Relaxed surfaces of NbTe2 (P63/mmc)

Miller indices refer to the conventional cell with roughly a = 3.7 Å, c = 13.8 Å. A slab's termination, or an adsorbate's site, needn't be the most stable one. Unless it was free, the lattice is the bulk crystal's, which may come from another functional.

A (0001) slab (2 Nb and 4 Te atoms), relaxed in r2SCAN+rVV10:
6
Lattice="3.7119 0 0 -1.8559 3.2146 0 0 0 25.3107" pbc="T T F"
Te 1.856 1.072 7.341
Nb 0 0 9.174
Te 1.856 1.072 10.988
Te 0 2.143 14.323
Nb 0 0 16.136
Te 0 2.143 17.969

A (10-12) slab (8 Nb and 16 Te atoms), relaxed in r2SCAN+rVV10 with the first 8 atoms held:
24
Lattice="3.7119 0 0 0 15.2248 0 0 0 26.4356" pbc="T T F"
Te 0 6.832 11.48
Te 0 2.963 12.042
Te 0 10.123 13.013
Nb 0 0.413 13.218
Nb 1.856 8.025 13.218
Te 1.856 13.54 13.423
Te 1.856 5.475 14.394
Te 1.856 1.605 14.956
Te 1.856 2.057 7.91
Te 1.856 5.434 8.177
Te 1.856 8.394 8.536
Nb 0 3.636 9.301
Te 1.856 11.278 9.718
Nb 0 9.355 10.406
Te 0 14.667 10.529
Nb 1.856 1.511 10.58
Nb 0 6.926 15.856
Te 1.856 8.995 15.907
Nb 1.856 14.308 16.03
Te 0 12.387 16.723
Nb 1.856 4.802 17.135
Te 0 0.045 17.899
Te 0 3.004 18.26
Te 0 6.38 18.527

A (10-15) slab (10 Nb and 20 Te atoms), relaxed in r2SCAN+rVV10 with the first 16 atoms held:
30
Lattice="3.7119 0 0 1.8559 21.1849 0 0 0 29.75" pbc="T T F"
Te 3.712 0.178 12.238
Nb 1.856 18.555 12.257
Te 3.712 3.934 13.323
Nb 3.712 6.743 13.304
Te 1.856 14.12 13.672
Te 1.856 8.738 13.983
Te 3.712 18.924 14.333
Nb 3.712 16.116 14.351
Te 1.856 1.496 15.417
Nb 1.856 4.304 15.399
Te 3.712 11.682 15.766
Te 3.712 6.299 16.078
Nb 1.856 13.677 16.446
Te 1.856 16.485 16.427
Nb 3.712 1.865 17.493
Te 1.856 20.242 17.512
Te 1.856 1.34 8.268
Te 1.856 18.863 9.405
Te 1.856 4.202 9.72
Nb 3.712 2.136 10.249
Nb 3.712 20.75 10.283
Te 1.856 6.701 11.23
Te 3.712 16.542 11.591
Te 1.856 3.878 18.158
Te 3.712 13.718 18.52
Nb 1.856 18.284 19.5
Nb 3.712 20.857 19.465
Te 3.712 16.218 20.029
Te 3.712 1.557 20.345
Te 3.712 19.081 21.48

A (10-13) slab (8 Nb and 16 Te atoms), relaxed in r2SCAN+rVV10 with the first 12 atoms held:
24
Lattice="3.7119 0 0 1.8559 16.8364 0 0 0 26.9602" pbc="T T F"
Nb 3.712 8.484 11.504
Te 1.856 10.586 11.665
Te 3.712 1.861 12.104
Te 3.712 5.769 12.221
Te 3.712 13.88 12.66
Nb 1.856 15.982 12.821
Nb 1.856 6.643 14.139
Te 3.712 8.745 14.3
Te 1.856 0.02 14.739
Te 1.856 3.928 14.856
Te 1.856 12.039 15.295
Nb 3.712 14.141 15.456
Te 1.856 1.993 8.008
Te 1.856 5.136 8.671
Te 1.856 7.95 9.503
Nb 3.712 3.289 9.711
Te 1.856 15.566 9.982
Nb 1.856 0.762 10.397
Nb 3.712 5.025 16.565
Te 1.856 7.059 16.977
Nb 1.856 2.495 17.248
Te 1.856 14.673 17.457
Te 3.712 0.649 18.291
Te 3.712 3.79 18.952

A (10-11) slab (8 Nb and 16 Te atoms), relaxed in r2SCAN+rVV10 with the first 12 atoms held:
24
Lattice="3.7119 0 0 1.8559 14.1702 0 0 0 25.7377" pbc="T T F"
Nb 1.856 2.631 10.521
Te 3.712 7.827 10.631
Te 3.712 0.62 11.153
Te 3.712 11.362 11.454
Te 3.712 4.156 11.976
Nb 1.856 9.351 12.086
Nb 3.712 1.902 13.652
Te 1.856 7.098 13.762
Te 3.712 14.061 14.283
Te 1.856 10.633 14.585
Te 1.856 3.427 15.107
Nb 3.712 8.622 15.217
Te 1.856 8.872 7.38
Te 1.856 5.966 7.544
Te 1.856 2.75 7.855
Te 1.856 11.945 8.131
Nb 3.712 4.519 9.125
Nb 3.712 10.121 9.057
Nb 1.856 6.733 16.613
Nb 1.856 1.133 16.681
Te 1.856 13.478 17.607
Te 3.712 8.502 17.882
Te 3.712 5.287 18.194
Te 3.712 2.382 18.358

A (10-19) slab (16 Nb and 32 Te atoms), relaxed in r2SCAN+rVV10 with the first 24 atoms held:
48
Lattice="3.7119 0 0 1.8559 32.0543 0 0 0 27.9754" pbc="T T F"
Te 3.712 25.091 11.542
Nb 3.712 13.23 11.566
Te 3.712 8.58 11.773
Te 1.856 0.402 12.051
Te 3.712 15.946 12.281
Nb 3.712 27.807 12.258
Nb 1.856 10.329 12.95
Te 1.856 22.189 12.926
Te 1.856 5.679 13.157
Te 1.856 29.555 13.435
Nb 1.856 24.905 13.642
Te 1.856 13.044 13.665
Nb 3.712 7.427 14.334
Te 3.712 19.288 14.31
Te 3.712 2.777 14.541
Te 3.712 26.654 14.819
Te 3.712 10.143 15.049
Nb 3.712 22.004 15.026
Nb 1.856 4.526 15.718
Te 1.856 16.387 15.694
Te 3.712 31.93 15.925
Te 1.856 23.752 16.203
Te 1.856 7.242 16.433
Nb 1.856 19.102 16.41
Te 3.712 2.107 7.603
Te 1.856 18.024 8.619
Te 3.712 30.729 8.644
Te 3.712 14.285 8.896
Nb 1.856 1.248 9.513
Te 3.712 3.275 10.124
Nb 1.856 15.89 10.236
Te 1.856 27.983 10.16
Te 1.856 11.472 10.401
Te 1.856 20.381 10.494
Nb 3.712 18.284 10.823
Nb 1.856 30.746 10.807
Nb 3.712 1.587 17.168
Nb 1.856 14.048 17.153
Te 3.712 11.952 17.481
Te 3.712 20.86 17.575
Nb 3.712 16.443 17.739
Te 3.712 4.35 17.815
Te 1.856 29.057 17.851
Nb 3.712 31.085 18.462
Te 1.856 18.048 19.08
Te 1.856 1.603 19.331
Te 3.712 14.309 19.357
Te 1.856 30.225 20.372
